Relaxed surfaces of GaSiTe (R-3m)

Miller indices refer to the conventional cell with roughly a = 4.0 Å, c = 37.4 Å. A slab's termination, or an adsorbate's site, needn't be the most stable one. Unless it was free, the lattice is the bulk crystal's, which may come from another functional.

A (0001) slab (2 Ga, 2 Si and 2 Te atoms), relaxed in r2SCAN+rVV10:
6
Lattice="3.9823 0 0 -1.9912 3.4488 0 0 0 22.3437" pbc="T T F"
Te 0 0 7.13
Ga 1.991 1.15 8.423
Si 1.991 1.15 10.812
Si 0 2.299 11.532
Ga 0 2.299 13.921
Te 0 0 15.214

A (0001) slab with H added as an adsorbate (6 Ga, 1 H, 6 Si and 6 Te atoms, net moment 1 μB), relaxed in r2SCAN+rVV10 with the first 12 atoms held:
19
Lattice="0 6.8975 0 -5.9735 3.4488 0 0 0 22.3437" pbc="T T F"
Te 0 0 5.88
Te -1.991 3.449 5.88
Te -3.982 6.898 5.88
Ga -1.991 1.15 7.173
Ga -3.982 4.598 7.173
Ga 0 4.598 7.173
Si -1.991 1.15 9.562
Si -3.982 4.598 9.562
Si 0 4.598 9.562
Si -3.982 2.299 10.282
Si 0 2.299 10.282
Si -1.991 5.748 10.282
Ga -3.916 2.336 12.683
Ga -5.91 5.789 12.683
Ga -1.961 5.766 12.661
Te -1.921 3.484 13.976
Te -3.918 6.943 13.975
Te -5.83 3.534 14.11
H -4.528 4.287 15.109

A (0001) slab with H added as an adsorbate (6 Ga, 1 H, 6 Si and 6 Te atoms, net moment 0.3 μB), relaxed in r2SCAN+rVV10 with the first 12 atoms held:
19
Lattice="0 6.8975 0 -5.9735 3.4488 0 0 0 22.3437" pbc="T T F"
Te 0 0 5.88
Te -1.991 3.449 5.88
Te -3.982 6.898 5.88
Ga -1.991 1.15 7.173
Ga -3.982 4.598 7.173
Ga 0 4.598 7.173
Si -1.991 1.15 9.562
Si -3.982 4.598 9.562
Si 0 4.598 9.562
Si -3.982 2.299 10.282
Si 0 2.299 10.282
Si -1.991 5.748 10.282
Ga -1.972 5.711 12.633
Ga -3.984 9.177 12.634
Ga -0.001 2.262 12.763
Te -2.096 3.477 13.962
Te -3.848 6.939 13.956
Te -5.971 10.205 13.968
H -5.901 5.815 14.459
